Relaxed structures: I4/mmm Ba2PbO4(001) on P-3m1 Ge2Sb2Te5(0001)

5 cells of Ba2PbO4(001) on 6 of Ge2Sb2Te5(0001), with [010] along [11-20]; the film is strained by +2.3% and −1.6% in the plane and +0.0% along its normal. The learned potential PET-MAD placed the film on the substrate, for up to three pairs of terminations. DFT then relaxed up to 6 Å on each side of the interface, with the rest of the substrate held and the rest of the film rigid, and the same atoms of each slab alone.

The interface (30 Ba, 24 Ge, 60 O, 15 Pb, 24 Sb and 60 Te atoms), relaxed in r2SCAN+rVV10:
213
Lattice="4.2433 0 0 0 22.0486 0 0 0 67.2" pbc="T T F"
Te 2.125 1.227 7.535
Te 0.003 4.902 7.535
Te 2.125 8.577 7.535
Te 0.003 12.251 7.535
Te 2.125 15.926 7.535
Te 0.003 19.601 7.535
Sb 0.006 0.004 9.241
Sb 2.127 3.679 9.241
Sb 0.006 7.353 9.241
Sb 2.127 11.028 9.241
Sb 0.006 14.703 9.241
Sb 2.127 18.378 9.241
Te 0.002 2.452 11.256
Te 2.124 6.127 11.256
Te 0.002 9.802 11.256
Te 2.124 13.476 11.256
Te 0.002 17.151 11.256
Te 2.124 20.826 11.256
Ge 2.122 1.225 12.916
Ge 0 4.9 12.916
Ge 2.122 8.575 12.916
Ge 0 12.249 12.916
Ge 2.122 15.924 12.916
Ge 0 19.599 12.916
Te 0 0 14.635
Te 2.122 3.675 14.635
Te 0 7.35 14.635
Te 2.122 11.024 14.635
Te 0 14.699 14.635
Te 2.122 18.374 14.635
Ge 0 2.45 16.354
Ge 2.122 6.125 16.354
Ge 0 9.799 16.354
Ge 2.122 13.474 16.354
Ge 0 17.149 16.354
Ge 2.122 20.824 16.354
Te 2.122 1.225 18.013
Te 0 4.9 18.013
Te 2.122 8.575 18.013
Te 0 12.249 18.013
Te 2.122 15.924 18.013
Te 0 19.599 18.013
Sb 0 0 20.042
Sb 2.122 3.675 20.042
Sb 0 7.35 20.042
Sb 2.122 11.024 20.042
Sb 0 14.699 20.042
Sb 2.122 18.374 20.042
Te 0 2.45 21.745
Te 2.122 6.125 21.745
Te 0 9.799 21.745
Te 2.122 13.474 21.745
Te 0 17.149 21.745
Te 2.122 20.824 21.745
Te 2.122 1.225 24.855
Te 0 4.9 24.855
Te 2.122 8.575 24.855
Te 0 12.249 24.855
Te 2.122 15.924 24.855
Te 0 19.599 24.855
Sb 0 0 26.558
Sb 2.122 3.675 26.558
Sb 0 7.35 26.558
Sb 2.122 11.024 26.558
Sb 0 14.699 26.558
Sb 2.122 18.374 26.558
Te 0 2.45 28.587
Te 2.122 6.125 28.587
Te 0 9.799 28.587
Te 2.122 13.474 28.587
Te 0 17.149 28.587
Te 2.122 20.824 28.587
Ge 2.122 1.225 30.246
Ge 0 4.9 30.246
Ge 2.122 8.575 30.246
Ge 0 12.249 30.246
Ge 2.122 15.924 30.246
Ge 0 19.599 30.246
Te 0 0 31.965
Te 2.122 3.675 31.965
Te 0 7.35 31.965
Te 2.122 11.024 31.965
Te 0 14.699 31.965
Te 2.122 18.374 31.965
Ge 0 2.45 33.684
Ge 2.122 6.125 33.684
Ge 0 9.799 33.684
Ge 2.122 13.474 33.684
Ge 0 17.149 33.684
Ge 2.122 20.824 33.684
Te 0 4.897 35.33
Te 0.002 12.243 35.346
Te 2.123 15.915 35.33
Te 4.242 19.574 35.339
Te 2.127 1.16 35.429
Te 2.12 8.568 35.385
Sb 2.125 3.643 37.232
Sb 4.238 7.327 37.319
Sb 2.129 11.103 37.309
Sb 4.234 14.785 37.294
Sb 2.139 18.671 37.47
Sb 4.219 21.871 37.685
Te 0.001 2.481 38.945
Te 2.116 6.067 39.047
Te 0.006 9.788 38.955
Te 0.004 17.215 38.98
Te 2.121 13.518 39.065
Te 2.091 21.046 39.882
O 2.025 21.798 41.797
O 2.034 3.745 42.212
O 2.037 8.022 42.205
O 2.038 12.651 42.206
O 2.039 16.849 42.188
Ba 4.164 18.775 42.241
Ba 4.153 1.649 42.339
Ba 4.177 5.948 42.314
Ba 4.168 14.577 42.286
Ba 4.155 10.261 42.426
O 2.039 19.19 43.961
O 4.157 21.305 43.958
O 2.037 10.309 44.231
Pb 2.036 21.327 44.189
O 2.036 1.429 44.257
Pb 2.038 3.71 44.303
O 4.159 3.657 44.342
Pb 2.039 8.09 44.304
O 4.16 8.108 44.315
Pb 2.039 12.509 44.306
O 4.16 12.517 44.304
Pb 2.04 16.894 44.291
O 4.162 16.967 44.298
O 2.038 5.891 44.387
O 2.039 14.728 44.413
Ba 4.159 1.498 46.173
Ba 4.159 5.912 46.19
Ba 4.16 10.295 46.202
Ba 4.16 14.678 46.184
Ba 4.16 19.144 46.158
O 2.038 3.576 46.444
O 2.04 17.128 46.414
O 2.036 21.228 46.362
O 2.039 8.149 46.452
O 2.039 12.482 46.453
O 4.16 1.486 48.725
O 4.16 5.896 48.725
O 4.16 10.306 48.725
O 4.16 14.716 48.725
O 4.16 19.125 48.725
Ba 2.038 3.691 48.969
Ba 2.038 8.101 48.969
Ba 2.038 12.511 48.969
Ba 2.038 16.921 48.969
Ba 2.038 21.33 48.969
O 2.038 1.486 50.885
Pb 4.16 1.487 50.885
O 4.16 3.692 50.885
O 2.038 5.896 50.885
Pb 4.16 5.896 50.885
O 4.16 8.101 50.885
O 2.038 10.306 50.885
Pb 4.16 10.306 50.885
O 4.16 12.511 50.885
O 2.038 14.715 50.885
Pb 4.16 14.716 50.885
O 4.16 16.921 50.885
O 2.038 19.125 50.885
Pb 4.16 19.126 50.885
O 4.16 21.331 50.885
Ba 2.038 3.691 52.8
Ba 2.038 8.101 52.8
Ba 2.038 12.511 52.8
Ba 2.038 16.92 52.8
Ba 2.038 21.33 52.8
O 4.16 1.486 53.045
O 4.16 5.896 53.045
O 4.16 10.306 53.045
O 4.16 14.715 53.045
O 4.16 19.125 53.045
O 2.036 3.699 55.34
O 2.036 8.109 55.34
O 2.036 12.519 55.34
O 2.036 16.929 55.34
O 2.036 21.338 55.34
Ba 4.153 1.482 55.575
Ba 4.153 5.892 55.575
Ba 4.153 10.302 55.575
Ba 4.153 14.711 55.575
Ba 4.153 19.121 55.575
O 2.03 1.487 57.509
Pb 2.038 3.693 57.493
O 4.159 3.684 57.495
O 2.03 5.897 57.509
Pb 2.038 8.102 57.493
O 4.159 8.094 57.495
O 2.03 10.307 57.509
Pb 2.038 12.512 57.493
O 4.159 12.503 57.495
O 2.03 14.716 57.509
Pb 2.038 16.922 57.493
O 4.159 16.913 57.495
O 2.03 19.126 57.509
Pb 2.038 21.331 57.493
O 4.159 21.323 57.495
Ba 4.16 1.484 59.394
Ba 4.16 5.894 59.394
Ba 4.16 10.303 59.394
Ba 4.16 14.713 59.394
Ba 4.16 19.123 59.394
O 2.031 3.696 59.617
O 2.031 8.106 59.617
O 2.031 12.516 59.617
O 2.031 16.925 59.617
O 2.031 21.335 59.617

The strained slab of I4/mmm Ba2PbO4(001) alone (30 Ba, 60 O and 15 Pb atoms), relaxed in r2SCAN+rVV10:
105
Lattice="4.2433 0 0 0 22.0486 0 0 0 30.72" pbc="T T F"
O 2.037 3.561 6.624
O 2.035 7.979 6.623
O 2.033 12.394 6.624
O 2.038 16.798 6.624
O 2.038 21.213 6.624
Ba 4.166 1.557 6.864
Ba 4.161 5.969 6.865
Ba 4.167 10.375 6.865
Ba 4.163 14.782 6.865
Ba 4.158 19.193 6.865
O 2.039 1.455 8.742
Pb 2.04 3.674 8.742
O 4.161 3.663 8.748
O 2.04 5.865 8.732
Pb 2.039 8.084 8.742
O 4.16 8.071 8.747
O 2.039 10.275 8.732
Pb 2.039 12.494 8.743
O 4.16 12.48 8.748
O 2.039 14.684 8.737
Pb 2.039 16.903 8.742
O 4.161 16.889 8.749
O 2.04 19.094 8.732
Pb 2.04 21.313 8.742
O 4.161 21.297 8.751
Ba 4.16 1.459 10.664
Ba 4.161 5.868 10.664
Ba 4.16 10.281 10.664
Ba 4.162 14.691 10.664
Ba 4.16 19.1 10.664
O 2.041 3.667 10.901
O 2.039 8.074 10.9
O 2.038 12.479 10.901
O 2.039 16.892 10.901
O 2.04 21.299 10.901
O 4.163 1.46 13.199
O 4.163 5.87 13.199
O 4.163 10.279 13.199
O 4.163 14.689 13.199
O 4.163 19.099 13.199
Ba 2.042 3.665 13.444
Ba 2.042 8.074 13.444
Ba 2.042 12.484 13.444
Ba 2.042 16.894 13.444
Ba 2.042 21.304 13.444
O 2.041 1.46 15.359
Pb 4.163 1.46 15.359
O 4.163 3.665 15.359
O 2.041 5.869 15.359
Pb 4.163 5.87 15.359
O 4.163 8.075 15.359
O 2.041 10.279 15.359
Pb 4.163 10.28 15.359
O 4.163 12.485 15.359
O 2.041 14.689 15.359
Pb 4.163 14.689 15.359
O 4.163 16.894 15.359
O 2.041 19.099 15.359
Pb 4.163 19.099 15.359
O 4.163 21.304 15.359
Ba 2.042 3.665 17.274
Ba 2.042 8.074 17.274
Ba 2.042 12.484 17.274
Ba 2.042 16.894 17.274
Ba 2.042 21.303 17.274
O 4.163 1.46 17.519
O 4.163 5.869 17.519
O 4.163 10.279 17.519
O 4.163 14.689 17.519
O 4.163 19.099 17.519
O 2.039 3.673 19.814
O 2.039 8.083 19.814
O 2.039 12.492 19.814
O 2.039 16.902 19.814
O 2.039 21.312 19.814
Ba 4.156 1.456 20.049
Ba 4.156 5.865 20.049
Ba 4.156 10.275 20.049
Ba 4.156 14.685 20.049
Ba 4.156 19.095 20.049
O 2.033 1.46 21.983
Pb 2.041 3.666 21.968
O 4.162 3.657 21.969
O 2.033 5.87 21.983
Pb 2.041 8.076 21.968
O 4.162 8.067 21.969
O 2.033 10.28 21.983
Pb 2.041 12.485 21.968
O 4.162 12.477 21.969
O 2.033 14.69 21.983
Pb 2.041 16.895 21.968
O 4.162 16.887 21.969
O 2.033 19.099 21.983
Pb 2.041 21.305 21.968
O 4.162 21.296 21.969
Ba 4.163 1.457 23.868
Ba 4.163 5.867 23.868
Ba 4.163 10.277 23.868
Ba 4.163 14.687 23.868
Ba 4.163 19.096 23.868
O 2.035 3.67 24.091
O 2.035 8.079 24.091
O 2.035 12.489 24.091
O 2.035 16.899 24.091
O 2.035 21.308 24.091
